Relaxed surfaces of Ag3Si3Sn2P6 (I-43m)

Miller indices refer to the conventional cell with roughly a = 10.3 Å. A slab's termination, or an adsorbate's site, needn't be the most stable one. Unless it was free, the lattice is the bulk crystal's, which may come from another functional.

A (110) slab (12 Ag, 24 P, 12 Si and 8 Sn atoms), relaxed in r2SCAN+rVV10 with the first 21 atoms held:
56
Lattice="8.9752 0 0 -2.9917 8.4619 0 0 0 27.6177" pbc="T T F"
P 0.763 1.08 11.248
Si 7.479 1.058 11.257
P 6.723 3.187 11.281
Si -1.496 7.404 11.257
P 0.763 7.401 11.281
Ag 4.166 3.4 11.651
Ag 1.817 5.062 11.651
Sn 4.217 0.767 13.089
Ag 1.817 2.57 13.089
Sn -0.683 4.231 13.089
Ag 4.166 5.892 13.089
P 6.723 6.319 13.089
P 3.717 8.445 13.089
Ag 4.166 3.4 14.528
Ag 1.817 5.062 14.528
P 0.763 1.08 14.931
Si 7.479 1.058 14.922
P 6.723 3.187 14.898
Si -1.496 7.404 14.922
P 0.763 7.401 14.898
Sn 4.217 5.963 16.09
P 6.798 3.541 7.333
P 1.073 7.59 7.333
P 3.713 5.251 7.388
Ag 7.615 1.296 7.757
Si 4.656 3.307 7.812
Si 1.566 5.492 7.812
Ag -1.316 7.612 7.757
Sn 1.253 1.772 8.744
Si 7.455 4.207 9.37
Si 1.481 8.431 9.37
P 3.752 2.114 9.465
P 0.743 4.242 9.465
P 6.642 6.299 9.498
P 3.725 8.362 9.498
Sn 4.128 5.838 9.97
P 3.748 2.139 16.734
P 0.767 4.246 16.734
P 6.716 6.351 16.75
P 3.749 8.449 16.75
Si 4.482 0.011 16.752
Si -1.484 4.23 16.752
Sn 1.266 1.79 17.376
P 3.689 5.217 18.544
P 6.75 3.282 18.644
P 0.845 7.459 18.644
Si 4.493 3.095 18.68
Si 1.42 5.267 18.68
Ag 7.93 1.048 18.902
Ag -1.655 7.826 18.902
Ag 4.892 6.919 19.949
Ag 1.546 2.186 20.167
Sn 5.519 0.103 20.354
Sn -1.743 5.237 20.354
P 4.034 2.203 20.629
P 0.732 4.538 20.629

A (110) slab (12 Ag, 24 P, 12 Si and 8 Sn atoms), relaxed in r2SCAN+rVV10:
56
Lattice="8.9752 0 0 -2.9917 8.4619 0 0 0 29.0852" pbc="T T F"
P 0.25 4.328 7.4
P 5.651 6.117 7.803
P 6.139 2.383 8.045
Sn 1.461 2.232 8.384
Si 7.069 4.38 8.351
P 0.763 7.606 8.805
Si 4.166 3.011 8.927
Si 1.498 5.55 8.873
P 3.958 5.287 9.039
Ag -1.846 7.792 9.336
Ag 7.714 1.029 9.547
Sn 2.276 8.394 10.691
P 0.984 4.335 10.792
Sn -1.519 5.12 10.834
Ag 4.817 6.884 10.897
P 3.79 2.037 10.951
Ag 1.207 1.694 11.086
Ag -1.655 7.529 12.328
Ag 7.828 0.813 12.41
P 6.925 3.192 12.591
Si 4.672 3.138 12.684
Si 1.7 5.254 12.71
P 0.933 7.372 12.724
P 3.952 5.275 12.758
Sn 1.437 1.64 13.872
P 3.916 2.064 14.531
P 0.939 4.118 14.498
Si -1.315 4.163 14.503
P -2.067 6.295 14.555
P 3.931 8.349 14.587
Si 1.677 8.394 14.582
Sn 4.429 5.871 15.213
P 0.96 1.044 16.327
Si 7.684 1.023 16.376
P 6.917 3.141 16.361
Si -1.311 7.369 16.401
P 0.942 7.423 16.494
Ag 1.845 5.044 16.675
Ag 4.328 3.298 16.757
Ag 4.198 5.925 17.999
P -2.193 6.268 18.134
Ag 1.825 2.653 18.188
P 6.968 0.104 18.293
Sn 4.465 0.889 18.251
Sn -0.715 4.163 18.394
Ag 1.731 5.26 19.538
Ag 4.137 3.561 19.75
P 0.966 1.056 20.046
Si 7.481 1.319 20.212
Si -1.817 7.242 20.158
P 6.747 3.375 20.28
Si 4.077 0.149 20.734
Sn 4.453 6.463 20.701
P 0.155 6.614 21.041
P 2.659 1.886 21.283
P 6.234 0.097 21.685

A (211) slab (18 Ag, 36 P, 18 Si and 12 Sn atoms), relaxed in r2SCAN+rVV10 with the first 35 atoms held:
84
Lattice="8.9752 0 0 0 14.6565 0 0 0 28.0012" pbc="T T F"
Ag 4.166 7.328 11.431
Sn 4.217 4.328 11.502
Sn 4.217 10.328 11.502
P 6.708 3.65 11.893
P 6.723 7.328 11.858
P 6.708 11.007 11.893
Ag 4.809 0 12.339
P 0.763 5.52 12.94
Si 7.479 5.496 12.943
P 0.763 9.137 12.94
Si 7.479 9.16 12.943
P 0.74 1.808 12.956
P 0.74 12.848 12.956
Ag 7.158 1.439 13.17
Ag 7.158 13.218 13.17
Sn 2.309 0 14.001
P 3.755 3.65 13.982
Si 1.496 3.664 14.001
P 3.717 7.328 13.984
Si 1.496 10.992 14.001
P 3.755 11.007 13.982
Ag 4.809 1.439 14.831
Sn 1.225 7.328 14.767
Ag 4.809 13.218 14.831
Si 4.488 5.496 15.058
P 6.747 5.487 15.08
Si 4.488 9.16 15.058
P 6.747 9.17 15.08
Ag 7.158 0 15.662
Sn 7.208 3 15.733
Sn 7.208 11.656 15.733
P 0.74 0 16.089
P 0.725 3.678 16.124
P 0.725 10.978 16.124
Ag 7.8 7.328 16.57
P 4.029 0 7.405
Sn 1.59 2.738 7.422
Sn 1.59 11.919 7.422
P 3.904 3.711 7.561
P 3.904 10.946 7.561
Ag 1.599 0 7.669
P 7.007 5.505 8.501
P 7.007 9.151 8.501
Si 4.512 1.866 8.624
Si 4.512 12.791 8.624
P 6.775 1.848 8.727
P 6.775 12.809 8.727
Ag 4.54 5.646 9.064
Ag 4.54 9.01 9.064
P 0.783 3.691 9.744
Si 7.484 3.739 9.736
Sn 8.313 7.328 9.717
Si 7.484 10.918 9.736
P 0.783 10.966 9.744
P 0.659 0 9.928
Sn 7.112 0 10.475
Ag 1.834 5.89 10.549
Ag 1.834 8.766 10.549
P 3.78 1.838 10.833
Si 1.533 1.874 10.846
Si 1.533 12.783 10.846
P 3.78 12.819 10.833
P 3.766 1.821 17.169
Si 1.52 1.851 17.19
P 3.794 5.488 17.226
Ag 1.259 5.899 17.229
Ag 1.259 8.758 17.229
P 3.794 9.169 17.226
Si 1.52 12.805 17.19
P 3.766 12.836 17.169
P 6.655 0 18.305
P 6.544 3.638 18.289
P 6.544 11.018 18.289
Si 4.266 3.623 18.487
Si 4.266 11.033 18.487
Sn 5.002 7.328 18.617
Ag 7.56 5.863 18.748
Ag 7.56 8.793 18.748
Si 7.722 1.869 18.783
Si 7.722 12.787 18.783
Sn 4.067 0 19.045
P 0.817 2.307 19.307
P 0.817 12.349 19.307
Ag 1.274 0 19.839

A (100) slab (12 Ag, 24 P, 12 Si and 8 Sn atoms), relaxed in r2SCAN+rVV10 with the first 22 atoms held:
56
Lattice="10.3637 0 0 0 10.3637 0 0 0 24.0513" pbc="T T F"
Si 2.591 0 10.347
Si 7.773 0 10.347
Si 0 2.591 10.347
Ag 5.182 3.147 10.347
Ag 3.147 5.182 10.347
Ag 7.217 5.182 10.347
Ag 5.182 7.217 10.347
Si 0 7.773 10.347
P 3.88 1.322 11.649
P 1.322 3.88 11.649
P 9.041 6.484 11.649
P 6.484 9.041 11.649
P 9.062 1.302 11.669
P 1.302 9.062 11.669
Ag 5.182 5.182 12.382
Sn 7.303 3.06 12.469
Sn 3.06 7.303 12.469
Si 5.182 0 12.938
Si 0 5.182 12.938
Sn 2.121 2.121 13.408
Sn 8.242 8.242 13.408
Ag 0 0 13.494
Sn 8.086 2.073 7.146
Sn 1.767 8.579 7.407
Si 5.053 0.034 7.592
Ag 10.16 0.233 7.844
Sn 3.841 2.51 7.929
Sn 7.268 7.142 7.873
Si 9.478 5.695 8.334
Ag 5.187 5.101 8.446
P 1.169 6.471 8.917
P 6.443 1.252 8.981
P 1.52 1.495 9.013
P 8.926 3.69 9.02
P 8.889 8.91 9.027
P 3.8 9.031 8.996
P 3.88 3.867 13.9
P 6.491 6.489 13.902
P 6.436 1.35 14.325
P 9.001 3.931 14.315
P 1.36 6.431 14.322
P 3.931 9.006 14.32
Ag 2.047 0.027 15.428
Ag 0.025 2.048 15.417
Si 2.753 4.977 15.446
Si 5.387 7.616 15.449
Ag 10.335 8.308 15.426
Ag 8.313 10.326 15.422
Si 4.979 2.74 15.453
Si 7.616 5.386 15.451
P 3.357 1.832 16.779
P 1.83 3.35 16.752
P 5.992 4.369 16.772
P 4.376 5.988 16.771
P 8.533 7.001 16.778
P 7.013 8.529 16.767

A (321) slab (24 Ag, 48 P, 24 Si and 16 Sn atoms), relaxed in r2SCAN+rVV10 with the first 50 atoms held:
112
Lattice="8.9752 0 0 -2.9917 22.3881 0 0 0 27.7561" pbc="T T F"
Ag 1.817 4.827 11.652
P 0.763 9.984 11.779
Si 7.479 9.995 11.801
Si 4.488 15.592 11.801
P 6.747 15.569 11.793
Sn 4.217 3.123 12.242
Ag 1.817 7.652 12.196
Ag 1.817 21.103 12.247
P 6.708 2.383 12.499
P 0.725 13.596 12.477
P -2.252 19.21 12.511
Ag 4.166 6.083 12.74
Ag 4.166 19.533 12.79
P 0.74 0.374 13.195
P 6.723 6.002 13.159
Si 1.496 11.594 13.186
P 3.755 11.581 13.205
Sn -1.767 13.448 13.246
Si -1.496 17.191 13.186
P 0.763 17.209 13.17
Ag 4.166 22.359 13.334
Sn 4.217 9.015 13.376
P 0.763 4.022 13.88
Si 7.479 3.998 13.878
P 6.708 9.607 13.889
Si 1.496 15.192 13.878
P 3.755 15.197 13.901
Sn -0.683 20.789 13.878
Ag 1.817 19.219 14.422
P 3.755 1.988 14.549
Si 1.496 1.999 14.57
P 0.763 7.573 14.563
Si 7.479 7.596 14.57
Ag 4.809 13.107 15.016
Sn 4.217 17.516 15.012
Ag 1.817 22.045 14.966
P 3.717 5.6 15.247
P 0.74 11.215 15.281
P 6.708 16.775 15.268
Ag 4.166 20.475 15.509
Ag 7.158 11.537 15.56
P 3.755 9.213 15.94
P -2.252 20.394 15.929
Si 4.488 3.598 15.955
P 6.747 3.585 15.975
Sn 1.225 5.452 16.016
Si 1.496 9.195 15.955
P 0.74 14.766 15.964
Sn 7.208 1.02 16.146
Ag -1.817 14.363 16.104
P 1.151 22.195 7.379
Ag -1.193 22.013 7.837
Sn 1.489 2.437 7.894
P 3.823 3.387 8.224
P 3.753 19.991 8.197
P -2.194 18.307 8.662
Si 1.655 20.495 8.66
P 6.77 1.366 8.989
Si 4.512 1.456 8.967
Si 4.669 18.312 9.268
P 7.031 4.902 9.512
P 3.84 10.463 9.617
Sn 1.526 11.447 9.711
Ag -1.296 16.284 9.69
P -2.368 21.634 9.874
Ag 4.562 4.915 10.107
P 4.04 14.082 10.205
P 6.961 8.478 10.276
Ag 1.586 14.204 10.261
P 0.782 2.869 10.394
Si 7.493 2.952 10.418
Si -1.55 19.596 10.386
Sn 4.068 21.626 10.392
P 0.725 19.588 10.459
Sn 1.266 17.006 10.588
Ag 4.487 8.266 10.731
P 3.769 0.839 11.085
Si 1.515 0.89 11.146
Sn -0.667 6.452 11.081
Si 4.512 12.004 11.052
P 6.777 12.026 11.128
P 3.737 17.628 11.149
P 0.72 1.594 16.636
Si -1.479 18.368 16.65
P 0.766 18.402 16.635
Si 4.458 7.186 16.745
P 6.722 7.297 16.665
Ag 4.789 11.253 17.02
Sn 2.08 12.665 16.984
P 0.766 21.973 17.313
P 3.519 16.361 17.401
Si -1.474 21.999 17.351
Ag 4.587 14.117 17.455
Si 1.251 16.359 17.528
Sn 7.3 9.638 17.633
Ag 7.92 5.366 17.659
P 3.81 3.22 18.082
Ag 1.309 3.645 18.109
P 0.807 9.192 18.079
P 3.644 19.952 18.088
Si 4.707 18.023 18.156
Ag 1.519 6.79 18.47
P -2.198 17.502 18.624
P 6.522 1.107 18.758
Sn 1.064 19.837 18.823
Si 4.253 1.12 18.934
P 3.991 7.041 18.888
Si 4.723 21.684 18.908
Ag 7.686 3.195 19.213
Sn 5.431 4.964 19.245
P -2.185 22.033 19.508
Ag -1.735 19.663 19.589
